Computed properties of Li3InAl2Te6 (I-4)

Li3InAl2Te6 was derived from Ag3InAl2Se6 (I-4; itself a constructed crystal) by replacing Ag by Li, then replacing Se by Te.

How was it computed?
Our DFT code relaxed the cell in r2SCAN, with our DFT code's soft PAW datasets, plane waves to 500 eV, Gaussian smearing of 0.02 eV. That geometry also served for the hybrid HSE06 (VASP). A copy was also relaxed with PBEsol (our DFT code).

Computing times, on virtual CPUs of a shared Intel Xeon server
Method | k-points | One run
r2SCAN (our DFT code) | 3×3×3 | 2.2 min on 4 CPUs
PBEsol (our DFT code) | 3×3×3 | 71 s on 2 CPUs
MVS (VASP) | 3×3×3 | not given
SCAN (VASP) | 3×3×3 | not given
HSE06 (VASP) | 2×2×2 | not given
DD-r2SCANH (VASP) | 2×2×2 | not given
One run is the wall time to compute the 24-atom cell from scratch, at fixed geometry with those k-points, plus any analysis of its bands, orbitals and charges, which differs between methods. One run of DD-r2SCANH (VASP) leaves out the run for its permittivity.

Spin-orbit coupling is left out of the properties listed below, though the crystal holds Te.

Where are the atoms?
{"space_group": "I-4 (No. 82)", "abc_angstrom": [6.425, 6.425, 36.316], "angles": [90, 90, 90], "sites": [["Al", "2b", 0, 0, 0.5], ["Al", "2d", 0.5, 0, 0.25], ["Al", "4f", 0, 0.5, 0.0809], ["Te", "8g", 0.2488, 0.2694, 0.0402], ["Te", "8g", 0.239, 0.2587, 0.3789], ["Te", "8g", 0.2647, 0.2444, 0.2096], ["Li", "2a", 0, 0, 0], ["Li", "2c", 0, 0.5, 0.25], ["Li", "4e", 0, 0, 0.3353], ["Li", "4f", 0.5, 0, 0.0806], ["In", "4e", 0, 0, 0.1659]]}

What does the calculation predict?
Property | Method and value
Band gap (eV) | r2SCAN gives 2.26, HSE06 gives 2.70, PBEsol gives 1.86
Formation energy (eV/atom) | r2SCAN gives −0.834, PBEsol gives −0.638
Volume per atom (Å³) | r2SCAN gives 31.24, PBEsol gives 30.43
Mean static permittivity | r2SCAN gives 8.2, PBEsol gives 9.0

In r2SCAN the gap is indirect; the valence edge is mainly Te p; the conduction edge is mainly Te p and In s.

What is known of its stability?
At 0 K, r2SCAN finds no imaginary vibration at the zone centre.